Relaxed surfaces of Y3VO6 (R-3)

Miller indices refer to the conventional cell with roughly a = 9.5 Å, c = 10.9 Å. A slab's termination, or an adsorbate's site, needn't be the most stable one. Unless it was free, the lattice is the bulk crystal's, which may come from another functional.

A (21-31) slab with NH3 added as an adsorbate (3 H, 1 N, 72 O, 12 V and 36 Y atoms, net moment 24 μB), relaxed in r2SCAN+U with the first 39 atoms held:
124
Lattice="12.9719 0 0 -0.8987 14.2042 0 0 0 24.1556" pbc="T T F"
V 11.684 13.885 6.513
O -0.531 12.286 6.897
O 9.977 13.556 6.903
O 3.393 13.917 6.989
O 9.409 10.036 7.111
O 3.047 10.378 7.079
O 6.458 12.422 7.116
O 0.545 1.055 7.206
O 4.879 4.535 7.38
O 11.396 4.643 7.413
O 8.774 6.103 7.388
O 2.407 6.22 7.421
Y 6.545 5.931 7.636
Y 0.14 6.036 7.614
O 5.572 7.94 7.552
O 11.926 7.869 7.555
Y 3.361 8.279 7.741
Y 7.359 10.574 7.749
Y 1.026 10.818 7.799
Y 4.292 12.186 7.782
Y 9.734 8.029 7.872
Y 7.896 13.969 7.883
Y 2.676 0.379 7.995
V 3.073 4.441 8.005
V 9.539 4.353 7.982
Y 12.279 2.743 8.135
Y 10.541 11.625 8.105
O 10.053 2.418 8.207
Y 5.778 2.571 8.23
O 6.995 0.821 8.356
O 3.492 2.414 8.374
O 7.486 4.026 8.53
O 1.03 4.116 8.51
O 1.436 8.851 8.832
O 1.829 12.374 8.948
O 5.516 10.409 8.986
O 12.097 10.359 9.041
O 8.482 12.023 8.963
O 7.854 8.75 9.082
V -0.527 8.447 9.36
V 5.958 8.412 9.428
O 6.277 6.39 9.742
O -0.18 6.481 9.732
O 4.025 8.066 9.859
O 9.819 4.541 9.963
O 3.307 4.565 9.993
O 10.468 8.127 9.971
O 9.06 0.223 10.136
O 10.881 12.762 10.102
O 4.274 12.879 10.057
O 12.196 2.034 10.205
O 2.476 0.437 10.257
O 5.603 2.175 10.398
Y 6.748 0.185 10.468
Y 9.889 2.27 10.474
Y 0.307 0.048 10.662
Y 3.394 2.399 10.701
Y 7.664 4.902 10.652
Y 1.168 4.965 10.659
V 2.344 12.664 10.838
V 8.837 12.656 10.835
Y 4.426 6.147 11.006
Y 10.89 6.184 11.021
Y 2.172 8.713 10.997
Y 5.274 11.05 10.983
Y 8.674 8.825 11.19
Y 11.826 10.911 11.211
O -0.026 8.924 11.275
O 6.343 9.023 11.417
O 3.107 10.678 11.434
O 9.496 10.884 11.535
O 0.41 12.446 11.635
O 6.785 12.539 11.569
O 8.084 2.953 11.706
O 2.28 6.549 11.674
O 8.734 6.546 11.704
O 1.561 3.071 11.829
O 5.758 4.61 11.946
O 12.278 4.644 11.92
V 12.594 2.675 12.221
V 6.107 2.654 12.322
O 6.46 0.741 12.638
O 10.706 2.36 12.599
O 0.07 0.759 12.66
O 2.835 12.954 12.741
O 9.201 13.311 12.71
O 4.146 2.256 12.848
O 11.048 7.033 13.146
O 4.552 6.983 13.154
O 2.073 8.706 13.34
O 11.568 10.305 13.309
O 8.489 8.667 13.446
Y 6.273 8.345 13.514
Y -0.24 8.487 13.517
Y 7.129 13.684 13.56
V 2.505 6.652 13.662
V 9.012 6.732 13.687
Y 2.916 10.74 13.679
Y 8.807 3.061 13.806
Y 9.785 11.372 13.773
Y 4.563 0.302 13.885
Y 2.195 2.849 13.95
Y 0.427 13.165 13.882
Y 11.212 0.57 13.952
O 6.618 3.223 14.126
Y 5.438 5.061 14.059
Y 11.996 5.105 14.05
O -0.008 3.137 14.201
O 0.706 6.488 14.242
O 3.184 4.888 14.268
O 9.759 4.978 14.291
O 7.149 6.458 14.265
O 5.043 10.059 14.422
O 2.534 0.748 14.596
O 9.155 1.061 14.577
O 11.237 12.921 14.556
O 1.371 11.494 14.791
O 7.7 11.754 14.766
O 5.227 13.015 14.765
V 5.992 11.417 15.135
H 0.453 10.229 15.603
N -0.064 9.355 15.862
H 12.081 9.652 16.367
H 0.511 8.841 16.519

A (21-31) slab with NH3 added as an adsorbate (3 H, 1 N, 72 O, 12 V and 36 Y atoms, net moment 24 μB), relaxed in r2SCAN+U with the first 39 atoms held:
124
Lattice="12.9719 0 0 -0.8987 14.2042 0 0 0 24.1556" pbc="T T F"
V 11.684 13.885 6.513
O -0.531 12.286 6.897
O 9.977 13.556 6.903
O 3.393 13.917 6.989
O 9.409 10.036 7.111
O 3.047 10.378 7.079
O 6.458 12.422 7.116
O 0.545 1.055 7.206
O 4.879 4.535 7.38
O 11.396 4.643 7.413
O 8.774 6.103 7.388
O 2.407 6.22 7.421
Y 6.545 5.931 7.636
Y 0.14 6.036 7.614
O 5.572 7.94 7.552
O 11.926 7.869 7.555
Y 3.361 8.279 7.741
Y 7.359 10.574 7.749
Y 1.026 10.818 7.799
Y 4.292 12.186 7.782
Y 9.734 8.029 7.872
Y 7.896 13.969 7.883
Y 2.676 0.379 7.995
V 3.073 4.441 8.005
V 9.539 4.353 7.982
Y 12.279 2.743 8.135
Y 10.541 11.625 8.105
O 10.053 2.418 8.207
Y 5.778 2.571 8.23
O 6.995 0.821 8.356
O 3.492 2.414 8.374
O 7.486 4.026 8.53
O 1.03 4.116 8.51
O 1.436 8.851 8.832
O 1.829 12.374 8.948
O 5.516 10.409 8.986
O 12.097 10.359 9.041
O 8.482 12.023 8.963
O 7.854 8.75 9.082
V -0.531 8.446 9.35
V 5.96 8.413 9.427
O 6.274 6.389 9.742
O -0.179 6.485 9.731
O 4.025 8.061 9.857
O 9.818 4.536 9.963
O 3.308 4.568 9.994
O 10.469 8.123 9.968
O 4.279 12.879 10.046
O 9.063 0.221 10.137
O 10.888 12.764 10.109
O 12.196 2.038 10.209
O 2.478 0.44 10.258
O 5.607 2.186 10.4
Y 6.748 0.186 10.473
Y 9.891 2.267 10.476
Y 0.316 0.055 10.681
Y 3.397 2.4 10.703
Y 7.659 4.897 10.651
Y 1.169 4.962 10.657
V 2.352 12.662 10.838
V 8.834 12.656 10.839
Y 4.425 6.15 11.011
Y 10.886 6.176 11.014
Y 2.186 8.716 10.982
Y 5.269 11.052 10.989
Y 8.675 8.822 11.188
Y 11.821 10.927 11.216
O -0.029 8.923 11.271
O 6.346 9.024 11.408
O 3.097 10.678 11.406
O 9.508 10.877 11.54
O 6.78 12.542 11.57
O 8.089 2.957 11.712
O 2.272 6.548 11.683
O 8.732 6.542 11.703
O 0.411 12.447 11.657
O 1.56 3.07 11.828
O 12.284 4.656 11.926
O 5.758 4.62 11.951
V 12.593 2.684 12.232
V 6.111 2.658 12.33
O 6.464 0.749 12.638
O 10.705 2.365 12.607
O 0.063 0.771 12.675
O 2.888 12.949 12.712
O 9.191 13.3 12.711
O 4.146 2.275 12.852
O 11.061 7.047 13.122
O 4.544 7.003 13.159
O 2.065 8.712 13.315
O 11.591 10.291 13.343
Y -0.223 8.493 13.419
O 8.498 8.671 13.443
Y 6.264 8.389 13.513
Y 7.11 13.661 13.582
V 2.504 6.668 13.672
V 8.995 6.738 13.683
Y 2.931 10.746 13.669
Y 8.813 3.062 13.809
Y 9.76 11.353 13.785
Y 4.561 0.302 13.881
Y 11.195 0.55 13.94
Y 2.198 2.85 13.949
Y 0.415 13.139 13.923
O 6.625 3.243 14.131
Y 5.439 5.079 14.057
Y 12.003 5.133 14.053
O 0.005 3.174 14.206
O 3.176 4.908 14.278
O 9.764 4.994 14.293
O 7.143 6.483 14.278
O 0.693 6.552 14.287
O 5.075 10.121 14.349
O 2.527 0.75 14.6
O 9.147 1.056 14.587
O 11.214 12.912 14.568
O 7.701 11.711 14.735
O 1.435 11.53 14.801
O 5.215 13.123 14.855
V 5.962 11.48 15.269
N 5.636 11.765 17.382
H 5.291 12.722 17.42
H 4.933 11.176 17.816
H 6.469 11.717 17.958

A (21-31) slab (72 O, 12 V and 36 Y atoms, net moment 24 μB), relaxed in r2SCAN+U with the first 39 atoms held:
120
Lattice="12.9719 0 0 -0.8987 14.2042 0 0 0 24.1556" pbc="T T F"
V 11.684 13.885 6.513
O -0.531 12.286 6.897
O 9.977 13.556 6.903
O 3.393 13.917 6.989
O 9.409 10.036 7.111
O 3.047 10.378 7.079
O 6.458 12.422 7.116
O 0.545 1.055 7.206
O 4.879 4.535 7.38
O 11.396 4.643 7.413
O 8.774 6.103 7.388
O 2.407 6.22 7.421
Y 6.545 5.931 7.636
Y 0.14 6.036 7.614
O 5.572 7.94 7.552
O 11.926 7.869 7.555
Y 3.361 8.279 7.741
Y 7.359 10.574 7.749
Y 1.026 10.818 7.799
Y 4.292 12.186 7.782
Y 9.734 8.029 7.872
Y 7.896 13.969 7.883
Y 2.676 0.379 7.995
V 3.073 4.441 8.005
V 9.539 4.353 7.982
Y 12.279 2.743 8.135
Y 10.541 11.625 8.105
O 10.053 2.418 8.207
Y 5.778 2.571 8.23
O 6.995 0.821 8.356
O 3.492 2.414 8.374
O 7.486 4.026 8.53
O 1.03 4.116 8.51
O 1.436 8.851 8.832
O 1.829 12.374 8.948
O 5.516 10.409 8.986
O 12.097 10.359 9.041
O 8.482 12.023 8.963
O 7.854 8.75 9.082
V -0.53 8.445 9.352
V 5.96 8.411 9.429
O 6.276 6.389 9.743
O -0.179 6.484 9.73
O 4.028 8.061 9.857
O 9.819 4.539 9.963
O 3.308 4.565 9.993
O 10.47 8.129 9.97
O 9.061 0.222 10.136
O 10.884 12.763 10.103
O 4.276 12.879 10.053
O 12.195 2.041 10.206
O 2.476 0.438 10.257
O 5.604 2.178 10.398
Y 6.747 0.186 10.469
Y 9.889 2.269 10.475
Y 0.309 0.056 10.67
Y 3.395 2.398 10.704
Y 7.662 4.9 10.653
Y 1.17 4.964 10.657
V 2.345 12.663 10.841
V 8.835 12.658 10.838
Y 4.426 6.143 11.009
Y 10.89 6.181 11.018
Y 2.19 8.716 10.986
Y 5.273 11.053 10.985
Y 8.675 8.827 11.192
Y 11.818 10.922 11.211
O -0.025 8.922 11.277
O 6.342 9.023 11.417
O 3.108 10.678 11.429
O 9.504 10.885 11.543
O 0.404 12.446 11.634
O 6.784 12.541 11.569
O 8.085 2.954 11.708
O 2.276 6.548 11.677
O 8.737 6.547 11.701
O 1.561 3.072 11.828
O 5.756 4.61 11.949
O 12.286 4.66 11.927
V 12.592 2.687 12.226
V 6.109 2.653 12.326
O 6.458 0.742 12.639
O 10.705 2.37 12.599
O 0.065 0.772 12.663
O 2.847 12.954 12.733
O 9.196 13.312 12.709
O 4.146 2.257 12.852
O 11.065 7.052 13.13
O 4.546 6.984 13.159
O 2.076 8.7 13.312
O 11.568 10.279 13.329
Y -0.213 8.503 13.435
O 8.487 8.666 13.444
Y 6.271 8.345 13.516
Y 7.126 13.685 13.563
V 2.506 6.66 13.668
V 9.009 6.736 13.681
Y 2.912 10.737 13.688
Y 8.812 3.071 13.807
Y 9.785 11.373 13.79
Y 4.561 0.299 13.887
Y 11.208 0.572 13.948
Y 0.419 13.14 13.895
Y 2.191 2.839 13.951
O 6.621 3.227 14.126
Y 5.432 5.059 14.062
Y 12.008 5.131 14.057
O -0.005 3.158 14.201
O 3.169 4.89 14.263
O 9.772 4.993 14.283
O 0.695 6.547 14.273
O 7.15 6.452 14.254
O 5.054 10.051 14.435
O 11.221 12.921 14.543
O 2.532 0.739 14.598
O 9.152 1.068 14.572
O 1.333 11.449 14.722
O 7.702 11.757 14.764
O 5.226 13.013 14.768
V 5.993 11.417 15.14

A (21-31) slab with OH added as an adsorbate (1 H, 73 O, 12 V and 36 Y atoms, net moment 23 μB), relaxed in r2SCAN+U with the first 39 atoms held:
122
Lattice="12.9719 0 0 -0.8987 14.2042 0 0 0 24.1556" pbc="T T F"
V 11.684 13.885 6.513
O -0.531 12.286 6.897
O 9.977 13.556 6.903
O 3.393 13.917 6.989
O 9.409 10.036 7.111
O 3.047 10.378 7.079
O 6.458 12.422 7.116
O 0.545 1.055 7.206
O 4.879 4.535 7.38
O 11.396 4.643 7.413
O 8.774 6.103 7.388
O 2.407 6.22 7.421
Y 6.545 5.931 7.636
Y 0.14 6.036 7.614
O 5.572 7.94 7.552
O 11.926 7.869 7.555
Y 3.361 8.279 7.741
Y 7.359 10.574 7.749
Y 1.026 10.818 7.799
Y 4.292 12.186 7.782
Y 9.734 8.029 7.872
Y 7.896 13.969 7.883
Y 2.676 0.379 7.995
V 3.073 4.441 8.005
V 9.539 4.353 7.982
Y 12.279 2.743 8.135
Y 10.541 11.625 8.105
O 10.053 2.418 8.207
Y 5.778 2.571 8.23
O 6.995 0.821 8.356
O 3.492 2.414 8.374
O 7.486 4.026 8.53
O 1.03 4.116 8.51
O 1.436 8.851 8.832
O 1.829 12.374 8.948
O 5.516 10.409 8.986
O 12.097 10.359 9.041
O 8.482 12.023 8.963
O 7.854 8.75 9.082
V -0.535 8.443 9.347
V 5.962 8.418 9.434
O 6.274 6.38 9.743
O -0.172 6.485 9.731
O 4.021 8.056 9.858
O 9.814 4.533 9.965
O 3.316 4.575 9.996
O 10.47 8.119 9.963
O 9.064 0.226 10.138
O 10.892 12.77 10.1
O 4.275 12.879 10.058
O 2.464 0.456 10.247
O 12.189 2.046 10.213
O 5.604 2.178 10.41
Y 6.732 0.177 10.466
Y 9.884 2.272 10.474
Y 0.31 0.065 10.679
Y 3.395 2.406 10.699
Y 7.656 4.901 10.654
Y 1.175 4.966 10.657
V 2.35 12.679 10.809
V 8.835 12.66 10.825
Y 4.435 6.163 11.025
Y 10.888 6.177 11.011
Y 2.174 8.702 10.959
Y 5.26 11.026 11.067
Y 8.665 8.818 11.184
Y 11.84 10.934 11.2
O -0.04 8.917 11.267
O 3.002 10.708 11.318
O 6.371 8.981 11.395
O 9.527 10.886 11.541
O 6.794 12.56 11.553
O 8.075 2.952 11.721
O 2.281 6.542 11.692
O 8.742 6.541 11.698
O 0.404 12.466 11.666
O 1.558 3.073 11.829
O 12.288 4.662 11.928
O 5.752 4.615 11.963
V 12.586 2.695 12.23
V 6.1 2.655 12.342
O 10.696 2.375 12.607
O 6.444 0.727 12.671
O 0.048 0.779 12.675
O 2.887 12.995 12.691
O 9.193 13.314 12.711
O 4.141 2.255 12.858
O 11.066 7.049 13.12
O 4.548 7.026 13.191
O 2.055 8.722 13.297
O 11.617 10.31 13.337
Y -0.222 8.486 13.415
O 8.516 8.686 13.443
O 5.121 10.531 13.51
Y 7.141 13.7 13.525
Y 6.281 8.417 13.576
Y 2.827 10.798 13.552
V 2.515 6.679 13.676
V 9.003 6.746 13.675
Y 8.806 3.085 13.812
Y 9.804 11.344 13.757
Y 4.519 0.314 13.9
Y 0.377 13.177 13.926
Y 11.195 0.578 13.952
Y 2.188 2.874 13.951
O 6.616 3.239 14.139
Y 5.446 5.094 14.069
Y 12.005 5.141 14.057
O -0.007 3.17 14.206
O 7.163 6.473 14.248
O 3.179 4.91 14.266
O 9.771 4.999 14.291
O 0.696 6.556 14.283
O 2.513 0.774 14.602
O 9.134 1.062 14.572
O 7.632 11.683 14.626
O 11.186 12.923 14.57
O 1.404 11.586 14.777
V 5.954 11.349 14.902
O 5.205 12.914 14.879
O 5.944 9.572 15.683
H 6.34 9.406 16.54

A (21-31) slab with OH added as an adsorbate (1 H, 73 O, 12 V and 36 Y atoms, net moment 23 μB), relaxed in r2SCAN+U with the first 39 atoms held:
122
Lattice="12.9719 0 0 -0.8987 14.2042 0 0 0 24.1556" pbc="T T F"
V 11.684 13.885 6.513
O -0.531 12.286 6.897
O 9.977 13.556 6.903
O 3.393 13.917 6.989
O 9.409 10.036 7.111
O 3.047 10.378 7.079
O 6.458 12.422 7.116
O 0.545 1.055 7.206
O 4.879 4.535 7.38
O 11.396 4.643 7.413
O 8.774 6.103 7.388
O 2.407 6.22 7.421
Y 6.545 5.931 7.636
Y 0.14 6.036 7.614
O 5.572 7.94 7.552
O 11.926 7.869 7.555
Y 3.361 8.279 7.741
Y 7.359 10.574 7.749
Y 1.026 10.818 7.799
Y 4.292 12.186 7.782
Y 9.734 8.029 7.872
Y 7.896 13.969 7.883
Y 2.676 0.379 7.995
V 3.073 4.441 8.005
V 9.539 4.353 7.982
Y 12.279 2.743 8.135
Y 10.541 11.625 8.105
O 10.053 2.418 8.207
Y 5.778 2.571 8.23
O 6.995 0.821 8.356
O 3.492 2.414 8.374
O 7.486 4.026 8.53
O 1.03 4.116 8.51
O 1.436 8.851 8.832
O 1.829 12.374 8.948
O 5.516 10.409 8.986
O 12.097 10.359 9.041
O 8.482 12.023 8.963
O 7.854 8.75 9.082
V -0.535 8.447 9.348
V 5.965 8.427 9.433
O 6.274 6.374 9.743
O -0.172 6.484 9.728
O 4.017 8.054 9.856
O 9.805 4.518 9.973
O 3.319 4.571 9.991
O 10.47 8.113 9.962
O 9.065 0.229 10.122
O 10.889 12.768 10.096
O 4.273 12.885 10.065
O 2.461 0.465 10.241
O 12.182 2.049 10.211
Y 6.749 0.152 10.469
O 5.634 2.226 10.462
Y 9.888 2.258 10.458
Y 7.652 4.907 10.648
Y 0.306 0.055 10.677
Y 3.386 2.406 10.687
Y 1.178 4.975 10.656
V 2.349 12.673 10.808
V 8.838 12.659 10.832
Y 4.429 6.17 11.009
Y 10.89 6.175 11.011
Y 2.172 8.714 10.96
Y 5.268 11.016 11.113
Y 8.667 8.824 11.187
Y 11.826 10.933 11.212
O -0.043 8.915 11.268
O 2.995 10.711 11.315
O 6.382 8.978 11.373
O 9.514 10.889 11.542
O 6.795 12.575 11.551
O 8.014 2.927 11.722
O 2.284 6.543 11.687
O 8.745 6.521 11.693
O 0.39 12.468 11.654
O 1.582 3.075 11.83
O 12.304 4.666 11.926
O 5.737 4.59 11.96
V 12.6 2.701 12.223
V 6.094 2.647 12.361
O 6.449 0.777 12.632
O 10.692 2.408 12.595
O 0.053 0.802 12.664
O 2.849 12.995 12.681
O 9.216 13.34 12.692
O 4.238 2.284 12.817
O 11.068 7.038 13.115
O 4.557 7.008 13.171
O 2.058 8.709 13.299
O 11.608 10.303 13.341
Y -0.231 8.496 13.418
O 8.509 8.649 13.431
O 5.103 10.468 13.485
Y 6.267 8.46 13.577
Y 2.877 10.791 13.561
Y 7.128 13.667 13.574
V 2.499 6.701 13.674
V 8.989 6.742 13.668
Y 8.873 3.08 13.78
Y 9.794 11.392 13.782
Y 4.586 0.232 13.913
Y 11.206 0.574 13.944
Y 0.426 13.181 13.917
Y 2.2 2.877 13.955
O 6.589 3.185 14.004
Y 5.416 5.149 14.047
Y 12.014 5.145 14.058
O 0.02 3.178 14.197
O 7.167 6.435 14.236
O 3.187 4.912 14.275
O 9.786 4.985 14.297
O 0.697 6.559 14.289
O 2.568 0.802 14.575
O 9.148 1.101 14.568
O 11.224 12.948 14.56
O 7.731 11.758 14.652
O 1.446 11.609 14.787
O 5.246 13.01 14.758
V 6.007 11.302 15
O 5.979 9.445 15.686
H 6.418 9.219 16.51

A (21-31) slab with OH added as an adsorbate (1 H, 73 O, 12 V and 36 Y atoms, net moment 23 μB), relaxed in r2SCAN+U with the first 39 atoms held:
122
Lattice="12.9719 0 0 -0.8987 14.2042 0 0 0 24.1556" pbc="T T F"
V 11.684 13.885 6.513
O -0.531 12.286 6.897
O 9.977 13.556 6.903
O 3.393 13.917 6.989
O 9.409 10.036 7.111
O 3.047 10.378 7.079
O 6.458 12.422 7.116
O 0.545 1.055 7.206
O 4.879 4.535 7.38
O 11.396 4.643 7.413
O 8.774 6.103 7.388
O 2.407 6.22 7.421
Y 6.545 5.931 7.636
Y 0.14 6.036 7.614
O 5.572 7.94 7.552
O 11.926 7.869 7.555
Y 3.361 8.279 7.741
Y 7.359 10.574 7.749
Y 1.026 10.818 7.799
Y 4.292 12.186 7.782
Y 9.734 8.029 7.872
Y 7.896 13.969 7.883
Y 2.676 0.379 7.995
V 3.073 4.441 8.005
V 9.539 4.353 7.982
Y 12.279 2.743 8.135
Y 10.541 11.625 8.105
O 10.053 2.418 8.207
Y 5.778 2.571 8.23
O 6.995 0.821 8.356
O 3.492 2.414 8.374
O 7.486 4.026 8.53
O 1.03 4.116 8.51
O 1.436 8.851 8.832
O 1.829 12.374 8.948
O 5.516 10.409 8.986
O 12.097 10.359 9.041
O 8.482 12.023 8.963
O 7.854 8.75 9.082
V -0.532 8.456 9.345
V 5.959 8.424 9.432
O 6.283 6.382 9.746
O -0.164 6.492 9.724
O 4.025 8.066 9.864
O 9.798 4.537 9.966
O 3.324 4.577 9.99
O 10.455 8.119 9.964
O 9.073 0.232 10.125
O 10.886 12.763 10.1
O 4.272 12.877 10.076
O 2.454 0.463 10.244
O 12.183 2.055 10.213
O 5.614 2.195 10.4
Y 6.74 0.167 10.47
Y 9.892 2.263 10.481
Y 7.619 4.847 10.63
Y 1.195 4.969 10.649
Y 0.304 0.063 10.683
Y 3.401 2.4 10.707
V 2.346 12.681 10.816
V 8.832 12.671 10.835
Y 4.429 6.167 11.017
Y 10.922 6.166 10.966
Y 2.171 8.72 10.965
Y 5.268 11.024 11.113
Y 8.676 8.853 11.163
Y 11.823 10.944 11.213
O -0.05 8.924 11.264
O 2.996 10.716 11.32
O 6.421 8.971 11.397
O 6.806 12.566 11.546
O 9.491 10.884 11.565
O 8.077 2.944 11.726
O 8.741 6.489 11.72
O 2.281 6.55 11.683
O 0.377 12.472 11.655
O 1.566 3.087 11.824
O 5.728 4.603 11.946
O 12.307 4.686 11.915
V 12.598 2.714 12.221
V 6.091 2.638 12.335
O 6.444 0.739 12.641
O 10.7 2.462 12.622
O 0.058 0.822 12.668
O 2.82 13.001 12.705
O 9.234 13.378 12.69
O 4.147 2.259 12.862
O 11.045 7.038 13.054
O 4.525 7.014 13.195
O 2.038 8.714 13.294
O 11.59 10.316 13.342
Y -0.239 8.51 13.411
O 8.589 8.483 13.492
O 5.09 10.429 13.482
V 8.945 6.708 13.551
Y 6.204 8.413 13.566
Y 2.859 10.803 13.564
Y 7.122 13.68 13.567
V 2.49 6.689 13.668
Y 8.777 3.094 13.812
Y 9.837 11.488 13.812
Y 4.581 0.263 13.922
Y 0.434 13.193 13.929
Y 11.206 0.642 13.958
Y 2.195 2.844 13.952
Y 5.393 5.05 14.044
Y 12.009 5.163 14.031
O 6.609 3.237 14.136
O 7.164 6.397 14.117
O -0.012 3.199 14.202
O 3.145 4.91 14.255
O 9.683 5.146 14.281
O 0.662 6.563 14.273
O 2.547 0.774 14.623
O 9.139 1.117 14.565
O 7.748 11.736 14.617
O 11.227 13.009 14.591
O 5.252 12.974 14.75
O 1.393 11.568 14.778
V 6.021 11.282 14.966
O 6.049 9.418 15.661
H 6.548 9.227 16.458

A (21-31) slab with OH added as an adsorbate (1 H, 73 O, 12 V and 36 Y atoms, net moment 23 μB), relaxed in r2SCAN+U with the first 39 atoms held:
122
Lattice="12.9719 0 0 -0.8987 14.2042 0 0 0 24.1556" pbc="T T F"
V 11.684 13.885 6.513
O -0.531 12.286 6.897
O 9.977 13.556 6.903
O 3.393 13.917 6.989
O 9.409 10.036 7.111
O 3.047 10.378 7.079
O 6.458 12.422 7.116
O 0.545 1.055 7.206
O 4.879 4.535 7.38
O 11.396 4.643 7.413
O 8.774 6.103 7.388
O 2.407 6.22 7.421
Y 6.545 5.931 7.636
Y 0.14 6.036 7.614
O 5.572 7.94 7.552
O 11.926 7.869 7.555
Y 3.361 8.279 7.741
Y 7.359 10.574 7.749
Y 1.026 10.818 7.799
Y 4.292 12.186 7.782
Y 9.734 8.029 7.872
Y 7.896 13.969 7.883
Y 2.676 0.379 7.995
V 3.073 4.441 8.005
V 9.539 4.353 7.982
Y 12.279 2.743 8.135
Y 10.541 11.625 8.105
O 10.053 2.418 8.207
Y 5.778 2.571 8.23
O 6.995 0.821 8.356
O 3.492 2.414 8.374
O 7.486 4.026 8.53
O 1.03 4.116 8.51
O 1.436 8.851 8.832
O 1.829 12.374 8.948
O 5.516 10.409 8.986
O 12.097 10.359 9.041
O 8.482 12.023 8.963
O 7.854 8.75 9.082
V -0.533 8.456 9.345
V 5.959 8.423 9.432
O 6.283 6.382 9.746
O -0.165 6.492 9.724
O 4.025 8.065 9.864
O 9.797 4.537 9.967
O 3.323 4.576 9.99
O 10.455 8.119 9.964
O 9.073 0.231 10.125
O 10.885 12.761 10.1
O 4.272 12.877 10.076
O 2.454 0.462 10.244
O 12.183 2.055 10.213
O 5.613 2.194 10.399
Y 6.741 0.167 10.47
Y 9.892 2.262 10.48
Y 7.618 4.845 10.63
Y 1.193 4.968 10.649
Y 0.304 0.061 10.683
Y 3.4 2.4 10.707
V 2.347 12.68 10.815
V 8.831 12.669 10.836
Y 4.428 6.165 11.015
Y 10.921 6.166 10.966
Y 2.171 8.72 10.965
Y 5.268 11.023 11.114
Y 8.675 8.852 11.162
Y 11.821 10.942 11.212
O -0.049 8.924 11.263
O 2.995 10.715 11.321
O 6.42 8.968 11.396
O 6.806 12.565 11.545
O 9.489 10.881 11.565
O 8.076 2.942 11.725
O 2.28 6.549 11.682
O 8.738 6.488 11.72
O 0.376 12.471 11.655
O 1.565 3.086 11.823
O 5.727 4.601 11.945
O 12.306 4.685 11.914
V 12.597 2.713 12.222
V 6.09 2.635 12.334
O 6.443 0.737 12.641
O 10.699 2.46 12.622
O 0.055 0.82 12.668
O 2.818 13.001 12.704
O 9.231 13.371 12.692
O 4.146 2.259 12.862
O 11.044 7.037 13.054
O 4.524 7.012 13.193
O 2.038 8.713 13.295
O 11.589 10.314 13.342
Y -0.24 8.509 13.411
O 8.586 8.48 13.494
O 5.092 10.43 13.476
V 8.942 6.707 13.551
Y 6.201 8.411 13.566
Y 2.861 10.802 13.564
Y 7.116 13.672 13.568
V 2.489 6.688 13.668
Y 8.776 3.09 13.811
Y 9.835 11.484 13.813
Y 4.58 0.261 13.921
Y 0.433 13.192 13.929
Y 11.203 0.638 13.956
Y 2.194 2.843 13.952
Y 5.393 5.047 14.043
Y 12.007 5.162 14.03
O 6.608 3.235 14.136
O 7.162 6.394 14.116
O -0.013 3.198 14.202
O 3.145 4.909 14.256
O 9.681 5.142 14.279
O 0.661 6.563 14.272
O 2.546 0.773 14.623
O 9.135 1.111 14.563
O 7.742 11.724 14.62
O 11.225 13.006 14.592
O 5.247 12.968 14.749
O 1.393 11.566 14.777
V 6.017 11.274 14.971
O 6.013 9.408 15.661
H 6.457 9.182 16.481
